Relaxed structures: P63/mmc Co(10-11) on I-42d CdSnAs2(110)

5 cells of Co(10-11) on 1 of CdSnAs2(110), with [4-51-3] along [1-11]; the film is strained by −2.8% and −4.6% in the plane and +4.1% along its normal. The learned potential PET-MAD placed the film on the substrate, for up to three pairs of terminations. DFT then relaxed up to 6 Å on each side of the interface, with the rest of the substrate held and the rest of the film rigid, and the same atoms of each slab alone.

The interface (As22Cd11Co70Sn11), relaxed in r2SCAN+rVV10:
114
Lattice="7.3937 0 0 -2.3263 7.0182 0 0 0 50.4" pbc="T T F"
As 2.459 6.305 7.164
As -0.15 2.714 7.433
Sn 6.97 0.182 8.023
Cd 2.219 3.846 8.019
Cd 1.462 6.981 9.552
Sn 6.2 3.55 9.682
As -1.072 6.177 9.714
As 3.746 2.615 9.754
Cd 7.38 0.013 11.901
As 0.027 2.658 11.852
Sn 2.511 3.5 11.882
As 2.559 6.132 11.854
Sn 3.697 0 14.032
As 3.737 2.616 14.012
Cd -1.163 3.509 14.032
As -1.1 6.157 14.051
Sn 0 0 16.196
As 0.04 2.616 16.215
Cd 2.534 3.509 16.196
As 2.597 6.157 16.176
As -1.123 6.125 18.341
Cd 3.697 0 18.36
As 3.76 2.648 18.38
Sn -1.163 3.509 18.36
Cd 0 0 20.524
As 0.063 2.648 20.505
Sn 2.534 3.509 20.524
As 2.574 6.125 20.544
Sn 3.697 0 22.688
As 3.737 2.616 22.669
Cd -1.163 3.509 22.688
As -1.1 6.157 22.708
Sn 0.005 0.055 24.798
As 0.109 2.659 24.868
Cd 2.602 3.557 24.866
As 2.608 6.216 24.857
As -0.978 6.114 26.795
Cd 3.77 0.208 27.011
As 3.792 2.855 27.114
Sn -1.065 3.47 27.074
Cd -1.84 6.881 29.078
Sn 3.402 4.236 29.371
As -0.128 2.547 29.487
As 1.47 6.593 29.632
Co 1.679 2.864 31.041
Co 3.617 1.443 31.126
Co -0.255 4.349 31.135
Co 5.601 0.122 31.179
Co 5 5.466 31.195
Co 5.771 2.508 31.421
Co -0.129 6.61 31.441
Co 0.319 0.982 31.497
Co 1.951 5.189 31.517
Co 3.777 3.631 31.795
Co 4.04 0.018 33.138
Co 2.111 1.435 33.111
Co 0.154 2.809 33.102
Co 5.64 4.219 33.184
Co 3.655 5.634 33.196
Co 6.209 0.954 33.428
Co 0.379 5.17 33.389
Co -1.582 6.546 33.402
Co 4.279 2.303 33.54
Co 2.26 3.727 33.517
Co 0.572 1.337 35.066
Co 6.031 2.74 35.106
Co 4.074 4.142 35.102
Co 2.123 5.556 35.096
Co 0.181 6.955 35.066
Co 4.676 0.85 35.423
Co 2.717 2.258 35.428
Co 0.77 3.68 35.407
Co -1.159 5.086 35.395
Co 4.295 6.484 35.399
Co 6.443 1.275 37.034
Co 4.499 2.679 37.034
Co 2.555 4.082 37.034
Co 0.611 5.486 37.034
Co -1.333 6.889 37.034
Co 3.138 0.794 37.36
Co 1.194 2.198 37.36
Co -0.75 3.602 37.36
Co 4.7 5.005 37.36
Co 2.756 6.409 37.36
Co 4.909 1.199 38.994
Co 2.965 2.603 38.994
Co 1.021 4.006 38.994
Co -0.923 5.41 38.994
Co 4.527 6.813 38.994
Co 1.605 0.718 39.321
Co -0.339 2.122 39.321
Co 5.11 3.526 39.321
Co 3.166 4.929 39.321
Co 1.222 6.333 39.321
Co 3.375 1.123 40.955
Co 1.431 2.527 40.955
Co -0.513 3.93 40.955
Co 4.937 5.334 40.955
Co 2.993 6.738 40.955
Co 0.071 0.642 41.282
Co 5.521 2.046 41.282
Co 3.577 3.45 41.282
Co 1.633 4.853 41.282
Co -0.311 6.257 41.282
Co 1.842 1.047 42.916
Co -0.102 2.451 42.916
Co 5.348 3.854 42.916
Co 3.404 5.258 42.916
Co 1.46 6.662 42.916
Co 5.931 0.567 43.243
Co 3.987 1.97 43.243
Co 2.043 3.374 43.243
Co 0.099 4.777 43.243
Co -1.845 6.181 43.243

The strained slab of P63/mmc Co(10-11) alone (Co70), relaxed in r2SCAN+rVV10:
70
Lattice="7.3937 0 0 -2.3263 7.0182 0 0 0 25.6" pbc="T T F"
Co 5.606 0.101 6.796
Co 3.662 1.504 6.796
Co 1.718 2.908 6.796
Co -0.227 4.312 6.796
Co 5.223 5.715 6.796
Co 0.392 1.071 7.116
Co 5.841 2.475 7.116
Co 3.897 3.879 7.116
Co 1.953 5.282 7.116
Co 0.009 6.686 7.116
Co 4.087 0.045 8.753
Co 2.143 1.449 8.753
Co 0.199 2.852 8.753
Co 5.648 4.256 8.753
Co 3.704 5.66 8.753
Co 6.24 0.98 9.041
Co 4.296 2.383 9.041
Co 2.352 3.787 9.041
Co 0.408 5.191 9.041
Co -1.536 6.594 9.041
Co 0.607 1.369 10.697
Co 6.056 2.773 10.697
Co 4.112 4.176 10.697
Co 2.168 5.58 10.697
Co 0.224 6.984 10.697
Co 4.707 0.905 11.001
Co 2.763 2.308 11.001
Co 0.819 3.712 11.001
Co -1.125 5.116 11.001
Co 4.325 6.519 11.001
Co 6.476 1.306 12.637
Co 4.532 2.71 12.637
Co 2.588 4.113 12.637
Co 0.644 5.517 12.637
Co -1.3 6.921 12.637
Co 3.171 0.826 12.963
Co 1.227 2.229 12.963
Co -0.717 3.633 12.963
Co 4.733 5.036 12.963
Co 2.789 6.44 12.963
Co 4.942 1.23 14.597
Co 2.998 2.634 14.597
Co 1.054 4.037 14.597
Co -0.89 5.441 14.597
Co 4.56 6.845 14.597
Co 1.638 0.75 14.924
Co -0.306 2.153 14.924
Co 5.144 3.557 14.924
Co 3.2 4.96 14.924
Co 1.256 6.364 14.924
Co 3.409 1.154 16.558
Co 1.465 2.558 16.558
Co -0.479 3.962 16.558
Co 4.971 5.365 16.558
Co 3.026 6.769 16.558
Co 0.104 0.674 16.885
Co 5.554 2.077 16.885
Co 3.61 3.481 16.885
Co 1.666 4.885 16.885
Co -0.278 6.288 16.885
Co 1.875 1.078 18.519
Co -0.069 2.482 18.519
Co 5.381 3.886 18.519
Co 3.437 5.289 18.519
Co 1.493 6.693 18.519
Co 5.965 0.598 18.846
Co 4.021 2.001 18.846
Co 2.077 3.405 18.846
Co 0.133 4.809 18.846
Co -1.812 6.212 18.846
